Relaxed structures: amorphous SiO2/HfO2 with an oxide layer of 50% B and 50% Ba

Each slab has the added oxide between SiO2 below and HfO2 above. Learned potentials melted, quenched and relaxed it. DFT then relaxed only its middle, for up to 12 steps.

A slab (B4Ba4Hf24O106Si24), relaxed in r2SCAN:
162
Lattice="10.5 0 0 0 10.5 0 0 0 29" pbc="T T F"
O 2.121 7.28 5.149
O 0.8 4.905 5.165
O 0.813 2.128 5.51
O 10.127 7.461 5.52
O 3.674 9.359 5.454
O 4.831 1.484 5.558
O 3.021 3.514 5.625
Si 0.868 6.426 5.732
O 6.137 9.443 5.789
Si 1.425 3.586 5.913
O 0.05 10.174 5.923
Si 4.831 10.38 6.032
Si 3.241 7.932 6.12
Si 4.372 2.923 6.314
O 5.405 4.219 6.298
O 4.287 6.705 6.305
O 6.742 6.724 6.541
Si 9.913 8.779 6.473
Si 0.687 0.964 6.66
O 8.355 8.876 6.703
Si 6.857 8.357 6.785
Si 5.452 5.758 6.912
O 2.126 0.716 7.402
O 1.055 6.288 7.351
O 1.073 3.748 7.488
O 2.691 8.242 7.638
O 4.603 10.493 7.625
O 10.264 1.556 7.884
O 4.023 2.496 7.857
O 0.096 8.623 7.935
Si 1.317 7.613 8.241
Si 3.498 0.993 8.255
O 6.269 8.581 8.271
O 5.309 5.519 8.518
Si 0.381 2.865 8.643
O 6.338 3.116 9.431
O 6.415 0.46 9.503
O 9.708 3.499 9.587
Si 5.397 4.42 9.7
Si 6.267 9.364 9.697
O 3.503 1.127 9.847
O 1.556 2.649 9.752
O 1.254 7.163 9.778
O 3.926 3.903 10.125
Si 6.648 1.8 10.355
Si 3.005 2.611 10.428
O 4.836 9.079 10.365
O 7.468 8.923 10.709
O 8.19 1.763 10.803
O 6.072 5.251 10.904
O 2.184 9.227 11.037
Si 9.22 2.977 11.082
Si 1.061 8.035 11.126
O 10.066 8.626 11.121
O 3.553 7.006 11.232
Si 3.722 8.628 11.415
O 8.297 6.63 11.567
O 5.727 1.895 11.685
Si 8.574 8.229 11.651
O 8.319 4.157 11.867
Si 7.285 5.42 11.929
O 3.157 2.322 12.023
O 10.36 2.59 12.11
O 1.983 4.778 12.211
Si 2.729 6.143 12.365
O 1.378 7.231 12.536
Si 4.616 2.237 12.813
O 3.929 9.116 12.906
Ba 1.448 0.654 13.094
O 8.746 8.528 13.231
O 6.575 5.661 13.376
O 4.933 3.67 13.493
Ba 10.418 4.585 13.645
O 3.835 6.099 13.565
O 4.435 1.174 13.965
Si 5.115 5.211 14.025
O 6.632 9.188 13.958
B 7.785 8.591 14.261
O 10.043 0.352 14.708
Hf 4.82 9.62 14.685
B 9.181 1.147 15.335
O 9.352 2.562 15.311
O 2.797 10.046 15.406
O 8.178 8.06 15.459
O 5.092 5.167 15.618
Ba 0.409 8.579 15.576
O 4.895 7.999 15.779
O 5.792 0.26 16.128
O 8.112 0.694 16.098
O 8.653 5.433 16.229
Ba 4.863 2.65 16.398
B 2.603 0.257 16.534
O 1.997 1.501 16.567
O 2.315 7.021 16.608
B 7.048 10.459 16.568
Hf 8.96 3.617 16.948
Hf 4.35 6.625 17.023
Hf 8.056 7.063 17.228
O 7.187 9.49 17.546
O 7.169 3.367 17.622
O 0.128 4.654 17.79
O 10.066 7.322 17.76
O 2.83 10.281 17.827
O 3.139 5.012 17.915
O 6.409 6.055 17.944
O 10.389 9.983 17.857
Hf 1.365 6.265 18.161
Hf 1.027 1.06 18.369
O 9.849 2.277 18.381
O 4.267 7.77 18.68
O 4.976 2.968 18.981
Hf 6.545 4.411 19.25
O 8.177 7.81 19.297
O 1.476 7.875 19.429
Hf 10.098 8.823 19.407
O 1.722 2.626 19.485
Hf 3.214 9.155 19.513
Hf 6.877 9.333 19.543
Hf 10.44 3.777 19.616
Hf 3.381 3.916 19.564
O 8.523 4.673 19.828
O 1.442 5.164 20.017
O 4.989 10.132 19.996
O 8.496 10.305 20.035
O 1.373 10.38 20.019
O 4.888 5.244 20.101
O 3.216 3.891 21.655
O 6.713 3.893 21.657
O 10.214 3.887 21.659
O 3.215 9.139 21.671
O 6.713 9.14 21.672
O 10.214 9.136 21.67
O 3.215 1.165 21.859
O 6.718 1.165 21.861
O 10.216 1.16 21.864
O 3.215 6.417 21.856
O 6.72 6.417 21.861
O 10.217 6.415 21.857
Hf 1.466 5.302 22.141
Hf 4.966 5.305 22.141
Hf 8.468 5.303 22.145
Hf 1.467 0.05 22.155
Hf 4.965 0.052 22.155
Hf 8.464 0.05 22.157
Hf 3.217 2.641 23.241
Hf 6.716 2.641 23.242
Hf 10.216 2.636 23.243
Hf 3.216 7.884 23.25
Hf 6.718 7.886 23.252
Hf 10.217 7.883 23.25
O 1.468 3.931 23.612
O 4.962 3.933 23.612
O 8.462 3.929 23.614
O 1.466 9.178 23.627
O 4.965 9.178 23.627
O 8.461 9.177 23.628
O 1.466 1.493 23.673
O 4.966 1.494 23.672
O 8.466 1.491 23.677
O 1.465 6.737 23.672
O 4.966 6.738 23.671
O 8.471 6.737 23.675

A slab (B4Ba4Hf24O106Si24), relaxed in r2SCAN:
162
Lattice="10.5 0 0 0 10.5 0 0 0 29" pbc="T T F"
O 8.537 1.519 5.231
O 7.318 6.586 5.333
O 7.627 9.33 5.268
O 8.149 4.062 5.506
O 9.685 7.836 5.463
O 0.241 3.421 5.574
O 1.026 5.926 5.738
Si 9.214 2.897 5.891
O 5.529 4.662 5.878
Si 8.112 7.9 5.898
Si 7.677 0.293 5.962
O 2.837 4.144 6.125
Si 7.079 5.138 6.068
Si 0.442 7.311 6.316
O 6.146 0.677 6.396
Si 1.261 4.443 6.375
O 1.574 8.473 6.582
Si 4.309 4.074 6.804
O 4.557 2.524 7.116
O 8.451 0.153 7.38
O 9.367 2.627 7.488
O 7.882 7.853 7.519
Si 5.653 1.527 7.715
O 7.405 5.312 7.66
O 10.353 6.924 7.767
O 3.285 7.091 7.88
O 0.984 4.418 7.995
Si 2.449 8.462 7.966
Si 8.473 1.536 8.248
O 4.376 4.827 8.239
O 7.002 2.208 8.318
O 3.362 9.729 8.313
Si 7.291 6.694 8.508
O 5.745 7.101 8.656
Si 4.351 6.326 8.814
O 5.216 0.668 8.999
O 1.445 8.346 9.236
Si 0.156 7.384 9.344
Si 0.963 4.507 9.583
Si 3.914 10.483 9.621
O 9.144 1.253 9.654
O 2.842 1.159 10.002
O 7.877 6.306 9.964
O 2.485 4.283 10.077
O 0.472 5.968 10.1
O 3.935 6.475 10.345
O 9.666 8.246 10.311
O 0.009 3.44 10.37
Si 9.901 2.004 10.835
O 4.186 9.507 10.881
O 4.728 3.133 11.07
O 0.599 1.026 11.307
Si 2.156 1.348 11.447
Si 3.326 3.886 11.391
O 6.436 1.584 11.618
Si 7.613 6.135 11.6
O 8.305 10.123 11.65
O 6.024 5.812 11.84
Si 4.51 6.358 11.847
Si 9.027 8.681 11.752
B 5.467 2.45 12.029
O 8.89 2.152 12.085
O 2.28 2.858 12.099
O 7.841 7.661 12.168
Si 7.763 0.966 12.376
O 3.542 5.132 12.425
O 8.509 5.103 12.392
O 3.033 0.509 12.471
Si 3.707 9.255 12.476
O 4.347 7.692 12.67
O 2.112 8.823 12.671
O 10.098 8.612 12.977
Ba 0.267 4.631 13.334
O 5.143 2.607 13.361
Si 0.924 9.254 13.692
O 4.573 9.841 13.772
O 7.522 0.778 13.933
O 0.562 0.28 14.044
Hf 3.956 1.224 14.27
B 0.821 1.579 14.536
O 10.325 2.474 14.662
O 2.152 1.898 14.764
Ba 7.708 3.081 14.977
O 1.417 8.632 15.116
Ba 6.756 9.29 15.29
O 0.77 6.397 15.432
B 1.684 7.449 15.721
O 4.818 1.055 15.945
B 9.926 6.434 15.947
O 9.308 5.181 15.962
O 9.213 7.614 16.078
O 2.732 7.247 16.561
Ba 3.886 4.659 16.738
O 2.881 2.612 17.596
O 8.28 2.821 17.55
O 5.575 2.852 17.647
O 5.384 6.688 17.553
O 8.22 10.049 17.58
O 5.546 9.697 17.67
O 3.012 9.974 17.728
O 0.245 2.846 17.814
O 0.229 10.008 17.778
Hf 4.217 1.194 17.924
Hf 9.545 4.482 17.927
O 10.447 6.433 17.884
Hf 4.087 8.257 17.968
Hf 9.48 8.381 17.971
Hf 9.443 1.18 18.176
O 2.524 4.863 18.936
O 7.841 4.926 18.875
O 7.825 7.993 19.058
Hf 1.719 2.922 19.211
Hf 6.749 2.996 19.152
Hf 6.444 6.383 19.247
Hf 6.802 9.918 19.21
O 2.617 8.009 19.32
Hf 1.63 9.977 19.274
Hf 1.365 6.388 19.353
O 7.951 1.19 19.506
O 5.449 1.11 19.625
O 2.736 1.161 19.602
O 0.087 4.632 19.744
O 0.105 8.245 19.727
O 5.315 8.185 19.731
O 0.194 1.145 19.754
O 5.468 4.653 19.75
O 1.306 2.906 21.388
O 6.554 2.911 21.367
O 1.305 6.411 21.39
O 6.552 6.415 21.369
O 1.306 9.913 21.389
O 6.551 9.922 21.366
O 4.025 2.913 21.571
O 9.279 2.908 21.575
O 4.022 6.415 21.567
O 9.279 6.412 21.578
O 4.022 9.914 21.569
O 9.279 9.911 21.573
Hf 5.142 1.164 21.85
Hf 5.139 8.166 21.848
Hf 10.397 1.16 21.87
Hf 5.14 4.665 21.851
Hf 10.394 4.66 21.872
Hf 10.395 8.162 21.872
Hf 2.561 2.91 22.97
Hf 7.802 2.909 22.956
Hf 2.561 6.412 22.97
Hf 7.802 6.413 22.957
Hf 2.561 9.912 22.971
Hf 7.802 9.913 22.954
O 1.266 1.164 23.347
O 6.51 1.169 23.326
O 1.264 4.662 23.347
O 6.509 4.666 23.324
O 1.265 8.164 23.347
O 6.51 8.171 23.32
O 3.71 1.161 23.387
O 8.952 1.159 23.389
O 3.708 4.664 23.385
O 8.948 4.659 23.388
O 3.709 8.162 23.386
O 8.949 8.163 23.39

A slab (B4Ba4Hf24O106Si24), relaxed in r2SCAN:
162
Lattice="10.5 0 0 0 10.5 0 0 0 29" pbc="T T F"
O 0.289 7.352 5.221
O 8.168 8.371 5.22
O 7.539 0.433 5.379
O 8.546 5.795 5.429
O 2.95 8.216 5.426
O 5.524 9.154 5.351
O 7.878 3.098 5.755
Si 9.219 7.242 5.754
Si 7.068 9.426 5.821
O 3.415 0.221 6.082
O 9.895 1.526 6.148
O 10.325 4.081 6.126
Si 1.636 7.568 6.147
Si 4.06 9.236 6.08
Si 8.732 4.411 6.247
Si 8.265 1.59 6.256
O 1.94 2.366 6.274
Si 0.412 2.685 6.691
O 2.099 6.208 6.92
Si 2.875 1.327 7.125
O 1.203 8.597 7.337
O 9.375 7.399 7.371
O 7.112 9.356 7.453
O 4.313 8.902 7.632
O 7.849 1.303 7.835
O 4.19 2.051 7.771
O 8.316 4.594 7.791
Si 10.303 8.498 8.135
O 9.588 9.929 8.085
O 1.874 0.763 8.315
O 0.317 2.795 8.32
O 5.764 4.244 8.32
O 3.12 4.274 8.345
Si 2.657 5.803 8.395
Si 8.041 10.284 8.421
Si 4.426 3.384 8.674
O 3.954 6.67 8.851
Si 7.24 4.55 9.002
Si 4.037 8.267 9.089
Si 1.057 1.778 9.34
O 1.298 5.778 9.287
O 10.406 8.056 9.65
O 2.593 8.656 9.733
O 7.344 5.993 9.761
O 7.754 10.077 9.973
O 7.575 3.44 10.15
O 4.508 2.971 10.244
O 5.122 8.582 10.249
O 0.023 1.002 10.322
Si 0.382 6.651 10.27
O 1.954 2.632 10.378
O 9.685 5.883 10.985
B 2.065 8.411 10.965
Si 3.274 2.909 11.3
Si 7.935 6.374 11.259
O 1.504 7.192 11.349
O 8.499 7.952 11.482
Si 8.062 9.505 11.459
Si 7.8 3.411 11.776
Si 5.584 8.325 11.795
Si 10.056 1.25 11.864
O 6.314 6.894 11.946
O 2.151 9.348 11.93
O 9.275 2.675 12.034
O 3.145 4.23 12.189
O 6.603 9.55 12.213
O 9.095 10.482 12.219
O 3.433 1.595 12.299
O 7.853 5.01 12.26
O 6.64 2.771 12.649
O 0.83 1.272 12.881
O 4.378 8.434 12.885
Ba 0.984 5.119 13.182
Si 2.842 8.839 13.331
Si 2.34 1.245 13.477
Ba 5.373 5.021 13.61
O 2.13 7.641 14.08
O 2.818 10.294 14.126
Ba 5.857 1.063 14.284
O 2.531 2.356 14.608
O 8.154 0.223 15.39
O 5.652 3.378 15.742
O 1.103 4.438 15.694
O 8.317 8.322 15.65
O 8.066 3.289 15.788
O 6.965 5.491 15.774
B 8.593 9.591 16.012
B 6.912 4.075 16.148
O 5.067 7.751 16.079
O 0.29 1.549 16.178
Ba 1.21 8.298 16.344
Hf 1.893 2.606 16.504
Hf 8.827 1.714 16.631
B 0.3 4.783 16.715
Hf 6.907 7.287 16.674
O 3.582 1.581 17.052
O 0.063 6.051 17.123
O 9.459 9.864 17.09
O 6.814 1.399 17.54
O 10.309 3.765 17.542
O 3.271 4.079 17.591
O 3.009 9.671 17.573
Hf 5.033 2.859 17.701
O 6.746 4.076 17.709
O 6.419 9.114 17.77
Hf 4.431 8.312 17.899
O 2.848 7.018 18.23
O 5.526 6.626 18.435
O 8.093 6.609 18.369
O 9.293 1.504 18.699
O 1.604 2.046 18.788
O 10.393 8.013 18.92
Hf 6.49 0.138 19.047
Hf 3.092 0.558 19.001
Hf 10.032 9.982 19.034
Hf 3.146 5.345 19.09
Hf 9.934 6.185 19.053
Hf 6.754 5.317 19.223
O 4.897 1.589 19.28
Hf 10.434 2.94 19.345
O 4.721 9.607 19.648
O 4.907 4.404 19.697
O 1.214 4.737 19.654
O 8.685 4.451 19.751
O 8.237 9.753 19.779
O 1.419 10.024 19.75
O 3.136 5.827 21.346
O 6.643 5.824 21.348
O 10.145 5.824 21.349
O 3.144 0.579 21.352
O 6.64 0.576 21.351
O 10.143 0.573 21.351
O 3.142 3.3 21.542
O 6.643 3.299 21.542
O 10.143 3.296 21.538
O 6.643 8.549 21.54
O 10.143 8.548 21.54
O 3.143 8.552 21.543
Hf 1.392 4.418 21.831
Hf 4.892 4.416 21.83
Hf 8.394 4.415 21.831
Hf 1.394 9.668 21.834
Hf 4.893 9.669 21.835
Hf 8.393 9.666 21.833
Hf 3.142 1.833 22.935
Hf 6.642 1.831 22.934
Hf 10.143 1.832 22.933
Hf 3.141 7.081 22.931
Hf 6.642 7.081 22.93
Hf 10.143 7.08 22.931
O 1.393 0.541 23.306
O 4.893 0.541 23.307
O 8.392 0.54 23.302
O 1.392 5.79 23.304
O 4.888 5.791 23.298
O 8.394 5.79 23.301
O 1.39 2.982 23.36
O 4.892 2.983 23.36
O 8.394 2.982 23.361
O 1.391 8.232 23.36
O 4.893 8.231 23.36
O 8.392 8.231 23.36

A slab (B4Ba4Hf24O106Si24), relaxed in r2SCAN:
162
Lattice="10.5 0 0 0 10.5 0 0 0 29" pbc="T T F"
O 8.62 4.161 5.182
O 0.747 5.16 5.34
O 5.714 4.137 5.374
O 2.702 7.331 5.467
O 5.277 7.773 5.654
O 3.892 2.138 5.802
O 7.341 6.293 5.791
Si 7.195 4.681 5.852
Si 10.064 4.243 6.002
O 3.81 9.864 5.979
O 3.202 4.806 6.09
Si 2.022 5.938 6.057
Si 4.367 3.67 6.225
Si 3.845 8.242 6.222
O 0.061 2.708 6.351
O 7.486 8.92 6.44
Si 6.628 7.547 6.508
O 9.301 0.423 6.62
Si 3.911 0.792 6.76
Si 8.727 9.537 7.271
O 7.202 4.192 7.39
O 1.394 6.51 7.439
O 9.757 8.275 7.353
Si 9.943 1.676 7.475
O 9.688 4.899 7.453
O 2.667 0.768 7.771
O 5.21 1.019 7.756
O 4.679 3.568 7.814
O 3.847 7.892 7.826
O 6.277 7.185 8.075
Si 0.535 7.675 8.16
Si 8.517 4.153 8.31
O 8.979 2.593 8.427
O 1.433 8.998 8.404
O 0.371 0.977 8.606
Si 5.148 2.332 8.742
O 8.257 10.079 8.722
Si 1.675 0.043 8.807
Si 4.896 7.31 8.932
O 4.018 5.843 9.14
O 10.348 7.111 9.506
O 6.253 3.206 9.658
O 8.883 4.884 9.718
O 1.324 5.096 9.691
O 4.306 1.646 9.954
Si 2.876 5.235 10.148
Si 10.321 5.612 10.086
O 2.248 10.433 10.325
O 5.037 7.779 10.448
Si 8.259 10.179 10.386
O 3.089 3.716 10.619
O 8 1.25 10.944
O 9.81 9.926 10.893
O 7.271 9.226 11.137
Si 6.263 3.839 11.177
Si 3.843 2.472 11.26
O 5.884 5.418 11.358
O 3.229 6.11 11.492
Si 4.787 6.615 11.583
O 10.296 5.523 11.704
O 7.673 3.44 11.831
Si 2.501 0.02 11.918
B 7.831 2.056 12.014
O 5.143 3.013 12.06
O 2.933 1.568 12.231
O 0.141 7.805 12.17
Si 10.262 9.39 12.348
B 10.271 6.574 12.558
O 3.668 9.579 12.575
O 1.147 10.203 12.716
O 4.894 7.337 13.027
O 7.71 1.664 13.336
Si 3.696 8.309 13.638
Ba 6.895 9.391 13.566
O 9.381 9.523 13.66
O 9.901 6.267 13.846
O 2.334 7.681 13.989
O 7.396 6.946 14.743
O 8.265 4.386 14.915
Si 8.639 5.979 14.864
O 4.523 8.774 15.048
Hf 7.37 2.516 15.103
Ba 0.879 3.766 15.188
Ba 0.559 8.473 15.379
O 6.334 0.857 15.715
O 5.468 3.417 15.777
O 2.51 5.534 15.919
O 8.988 1.855 16.07
O 3.233 2.372 16.218
O 9.5 6.377 16.225
B 4.056 9.372 16.184
O 2.862 9.975 16.306
B 4.285 3.245 16.423
Ba 5.816 6.121 16.569
O 4.89 9.36 17.325
O 0.807 2.075 17.497
Hf 6.192 0.539 17.6
Hf 2.494 1.002 17.639
O 4.082 4.126 17.575
O 7.98 9.943 17.693
O 0.566 10.109 17.707
Hf 9.464 0.998 17.794
O 0.694 4.601 17.793
Hf 2.484 5.722 17.774
O 7.945 4.989 17.922
Hf 9.703 5.96 18.135
O 1.075 7.212 18.133
O 7.339 2.044 18.195
O 4.524 1.497 18.328
O 3.844 7.044 18.325
O 6.328 7.551 19.063
O 9.379 7.581 19.247
Hf 0.791 3.258 19.313
Hf 7.847 3.61 19.304
Hf 4.561 8.557 19.276
Hf 0.701 8.848 19.253
O 9.542 2.26 19.363
Hf 4.182 3.216 19.391
Hf 7.806 8.806 19.372
O 2.414 2.043 19.475
O 2.628 9.61 19.577
O 2.592 4.609 19.744
O 5.968 4.202 19.806
O 6.08 10.045 19.757
O 9.575 10.045 19.85
O 9.645 4.727 19.862
O 0.817 3.475 21.45
O 4.315 3.48 21.447
O 7.824 3.475 21.45
O 0.82 8.724 21.458
O 4.319 8.728 21.455
O 7.828 8.723 21.458
O 4.317 0.754 21.647
O 4.32 6.006 21.643
O 7.82 6.003 21.647
O 0.816 0.752 21.653
O 7.82 0.75 21.652
O 0.818 6.002 21.651
Hf 2.569 4.892 21.931
Hf 6.069 4.893 21.93
Hf 9.569 4.89 21.935
Hf 2.566 10.14 21.94
Hf 6.067 10.141 21.939
Hf 9.569 10.138 21.944
Hf 0.816 2.229 23.038
Hf 4.316 2.23 23.032
Hf 7.818 2.227 23.036
Hf 0.82 7.475 23.042
Hf 4.321 7.476 23.037
Hf 7.822 7.474 23.041
O 2.566 3.525 23.406
O 6.066 3.523 23.402
O 9.567 3.523 23.411
O 2.568 8.772 23.414
O 6.071 8.772 23.411
O 9.572 8.77 23.42
O 2.567 1.084 23.462
O 6.065 1.083 23.46
O 9.566 1.081 23.466
O 2.573 6.329 23.459
O 6.069 6.33 23.458
O 9.569 6.328 23.463

A slab (B4Ba4Hf24O106Si24), relaxed in r2SCAN:
162
Lattice="10.5 0 0 0 10.5 0 0 0 29" pbc="T T F"
O 6.755 5.609 5.198
O 3.919 6.022 5.189
O 9.316 6.219 5.206
O 10.026 8.776 5.205
O 8.464 3.611 5.373
O 1.366 6.71 5.371
O 8.96 0.891 5.587
Si 8.218 5.173 5.772
Si 10.4 7.28 5.773
O 2.693 2.35 5.885
O 5.055 3.831 5.939
Si 5.292 5.45 5.872
O 0.951 0.298 6.053
Si 9.948 10.167 6.055
Si 2.692 6.386 6.223
Si 8.991 2.382 6.292
O 4.995 1.237 6.58
Si 4.161 2.634 6.557
O 0.071 2.704 6.564
Si 1.38 1.749 6.651
O 3.12 7.67 7.117
O 5.401 6.365 7.239
O 5.299 9.043 7.191
O 2.547 5.173 7.316
O 8.339 5.241 7.391
O 10.437 7.407 7.403
O 8.08 2.36 7.646
O 9.418 9.768 7.553
Si 5.199 0.071 7.706
Si 4.609 7.704 7.774
O 3.86 3.095 8.079
O 1.715 1.569 8.214
O 6.625 0.3 8.413
Si 9.597 8.398 8.403
Si 3.162 4.442 8.644
O 3.906 0.121 8.684
O 8.208 7.57 8.672
Si 8.342 5.941 8.832
Si 7.391 1.653 8.923
O 4.955 7.616 9.345
Si 2.585 0.764 9.39
O 9.725 5.466 9.498
O 1.83 4.39 9.559
O 4.249 5.176 9.607
O 6.941 5.647 9.62
O 6.336 2.635 9.673
O 10.316 8.429 9.773
O 8.543 1.299 10.04
O 1.807 9.965 10.006
Si 5.455 6.197 10.104
Si 0.391 4.622 10.247
O 10.352 3.123 10.427
O 2.945 1.643 10.692
Si 0.762 9.105 10.865
Si 9.129 2.382 11.137
Si 6.384 2.868 11.316
Ba 7.28 8.694 11.399
O 7.951 3.409 11.565
O 0.665 5.402 11.636
O 5.49 6.627 11.623
O 10.153 9.967 11.675
O 1.271 7.9 11.813
O 6.422 1.329 11.911
O 5.456 3.849 12.098
O 9.131 7.181 12.127
Si 2.883 1.616 12.374
Si 0.126 6.788 12.391
O 9.655 1.801 12.539
Ba 3.339 5.321 12.645
O 1.606 0.66 12.815
Si 0.028 0.49 12.863
O 4.136 0.726 12.942
O 2.695 3.059 12.935
Si 5.727 0.711 13.271
O 6.393 9.791 13.555
O 0.584 6.52 13.93
O 9.967 10.35 14.233
Ba 7.319 4.505 14.287
O 6.044 1.829 14.461
O 8.912 6.343 14.972
B 10.242 6.554 15.068
B 9.833 0.505 15.437
O 9.02 1.624 15.526
Ba 7.71 8.636 15.647
B 5.984 1.713 15.839
O 0.352 6.907 16.235
O 5.859 0.49 16.44
O 10.403 3.31 16.469
O 6.156 6.867 16.494
O 10.386 10.484 16.525
B 9.484 2.363 16.619
O 6.07 2.892 16.553
O 9.039 2.058 17.914
O 1.69 5.158 18.073
O 4.136 8.679 18.108
O 3.978 1.713 18.192
Hf 0.439 6.914 18.179
Hf 5.471 7.092 18.231
O 9.438 8.528 18.197
O 1.492 8.728 18.167
O 4.59 5.146 18.301
O 9.589 5.27 18.268
Hf 5.199 10.457 18.282
O 1.134 1.66 18.427
Hf 0.416 3.625 18.44
Hf 5.38 3.241 18.462
Hf 0.282 10.274 18.47
O 6.668 9.061 18.551
O 6.421 1.345 19.152
O 7.113 3.736 19.387
O 7.081 6.744 19.462
Hf 8.196 1.897 19.712
Hf 3.008 5.224 19.705
Hf 8.215 8.523 19.71
Hf 2.854 8.646 19.748
Hf 2.71 1.661 19.791
Hf 8.365 5.257 19.791
O 1.78 6.892 19.867
O 9.212 0.006 19.989
O 1.822 3.52 19.986
O 1.659 10.361 20.07
O 4.309 3.387 20.232
O 9.575 3.45 20.196
O 4.284 6.992 20.201
O 4.229 10.416 20.17
O 9.539 6.977 20.256
O 3.104 1.704 21.864
O 8.354 1.709 21.862
O 3.108 5.205 21.865
O 8.357 5.211 21.863
O 3.11 8.71 21.867
O 8.361 8.703 21.865
O 0.379 1.704 22.058
O 5.628 1.706 22.061
O 0.383 5.205 22.06
O 5.632 5.206 22.059
O 0.388 8.704 22.058
O 5.635 8.703 22.06
Hf 4.514 3.456 22.348
Hf 9.765 3.455 22.345
Hf 4.518 6.955 22.349
Hf 9.767 6.956 22.349
Hf 4.516 10.454 22.349
Hf 9.767 10.453 22.345
Hf 1.85 1.703 23.447
Hf 7.099 1.705 23.446
Hf 1.85 5.202 23.448
Hf 7.102 5.205 23.448
Hf 1.853 8.704 23.45
Hf 7.104 8.704 23.449
O 3.141 3.454 23.817
O 8.392 3.457 23.814
O 3.145 6.952 23.818
O 8.396 6.955 23.82
O 3.145 10.456 23.822
O 8.394 10.457 23.813
O 0.701 3.452 23.874
O 5.951 3.457 23.875
O 0.704 6.955 23.878
O 5.955 6.954 23.877
O 0.703 10.453 23.874
O 5.953 10.453 23.875

A slab (B4Ba4Hf24O106Si24), relaxed in r2SCAN:
162
Lattice="10.5 0 0 0 10.5 0 0 0 29" pbc="T T F"
O 10.09 9.16 5.146
O 9.346 1.275 5.23
O 10.116 6.56 5.215
O 9.196 4.045 5.362
O 2.081 8.043 5.455
Si 0.441 7.893 5.727
O 7.469 5.895 5.896
Si 9.2 10.285 5.922
Si 9.087 5.543 6.007
O 4.703 9.292 6.046
O 7.614 9.796 6.018
O 5.853 1.203 6.212
Si 9.341 2.633 6.151
O 4.55 5.86 6.202
Si 3.198 8.731 6.527
Si 6.062 10.117 6.557
O 5.995 3.833 6.673
Si 6.083 5.442 6.669
O 8.076 2.392 7.13
O 0.166 2.857 7.053
O 2.293 9.936 7.122
Si 6.465 2.39 7.155
O 10.027 10.475 7.327
Si 3.392 6.002 7.404
O 0.282 7.858 7.369
O 1.754 5.787 7.47
O 9.614 5.577 7.583
O 3.493 7.612 7.68
Si 1.002 10.329 8.021
O 6.267 6.156 8.112
Si 0.398 6.431 8.179
O 6.15 9.936 8.174
O 3.85 4.76 8.373
O 1.461 1.271 8.603
Si 0.568 2.601 8.595
O 6.029 2.026 8.673
O 9.676 2.393 9.35
Si 6.279 0.593 9.36
O 1.557 3.63 9.373
O 0.773 9.451 9.405
Si 2.946 4.478 9.746
Si 6.495 6.14 9.722
O 0.168 6.507 9.735
O 7.999 6.767 9.92
O 7.674 0.845 10.183
O 6.483 4.533 10.227
O 2.573 5.819 10.427
O 5.163 0.344 10.538
O 5.409 6.94 10.511
Si 9.002 1.693 10.62
O 3.964 3.546 10.706
Si 9.384 6.75 10.703
Ba 3.301 8.074 10.882
Si 0.215 9.53 10.97
O 9.944 0.497 11.189
Si 5.454 3.873 11.281
O 9.707 8.253 11.278
O 9.048 2.987 11.662
O 9.282 5.446 11.71
O 6.098 2.437 11.895
O 1.447 9.633 11.946
B 9.868 4.181 11.972
Si 5.481 0.906 12.051
Ba 1.514 1.665 12.636
O 5.474 4.83 12.619
O 6.29 10.159 12.729
O 0.401 4.03 12.767
O 4.128 1.214 12.922
O 3.447 6.659 13.129
O 6.025 7.46 13.175
Si 4.946 6.22 13.366
Si 6.538 8.885 13.718
Ba 7.806 3.788 14.076
B 4.126 1.891 14.203
O 8.09 8.698 14.179
O 8.019 1.328 14.312
O 3.239 2.812 14.509
Ba 1.809 5.525 14.695
O 0.653 0.342 14.933
O 5.089 5.746 14.939
O 5.085 1.345 15.077
O 5.702 9.202 15.093
B 8.548 7.976 15.286
O 3.201 10.11 15.389
O 9.88 7.813 15.465
Hf 9.256 0.915 15.607
O 10.046 2.772 15.67
Si 4.774 10.384 15.693
Si 1.82 0.178 16.009
B 5.169 4.91 16
O 6.237 4.121 16.162
O 7.71 7.476 16.262
O 2.08 1.466 16.98
O 4.165 4.866 16.99
O 8.786 9.843 17.102
O 1.303 6.893 17.151
O 1.312 9.684 17.208
O 5.214 10.233 17.243
O 8.318 1.833 17.305
O 1.381 4.218 17.387
O 4.8 7.458 17.415
Hf 10.378 8.245 17.372
O 8.476 4.447 17.479
Hf 6.424 8.401 17.523
Hf 10.105 3.238 17.611
O 4.947 2.308 17.681
Hf 3.125 3.144 17.753
Hf 6.805 3.088 17.862
O 10.354 1.615 18.778
Hf 1.4 5.814 18.845
Hf 8.506 0.387 18.883
Hf 4.633 6.077 18.858
O 6.745 6.912 18.898
O 9.928 6.955 18.85
Hf 1.56 0.351 18.975
Hf 4.863 0.713 19.042
Hf 8.354 5.74 19.014
O 6.804 9.571 19.248
O 6.78 1.585 19.271
O 3.057 1.801 19.279
O 3.183 4.427 19.336
O 2.988 6.916 19.323
O 10.252 9.613 19.343
O 6.627 4.382 19.359
O 10.188 4.438 19.401
O 3.27 9.809 19.384
O 1.439 0.3 21.036
O 4.951 0.295 21.04
O 8.451 0.299 21.038
O 1.434 5.548 21.033
O 4.95 5.545 21.035
O 8.439 5.55 21.036
O 1.44 3.024 21.227
O 4.943 3.019 21.224
O 8.44 3.023 21.229
O 1.445 8.274 21.222
O 4.948 8.272 21.228
O 8.446 8.273 21.233
Hf 3.191 4.138 21.514
Hf 6.692 4.142 21.519
Hf 10.189 4.143 21.517
Hf 3.196 9.39 21.519
Hf 6.699 9.39 21.522
Hf 10.196 9.394 21.52
Hf 1.44 1.558 22.618
Hf 4.944 1.557 22.619
Hf 8.443 1.557 22.619
Hf 1.442 6.808 22.613
Hf 4.945 6.804 22.616
Hf 8.445 6.805 22.62
O 3.193 0.266 22.987
O 6.699 0.267 22.991
O 10.196 0.266 22.993
O 3.192 2.706 23.044
O 6.689 2.708 23.048
O 10.191 2.709 23.046
O 3.192 5.515 22.978
O 6.694 5.515 22.992
O 10.19 5.516 22.988
O 3.193 7.955 23.044
O 6.693 7.957 23.05
O 10.198 7.958 23.046
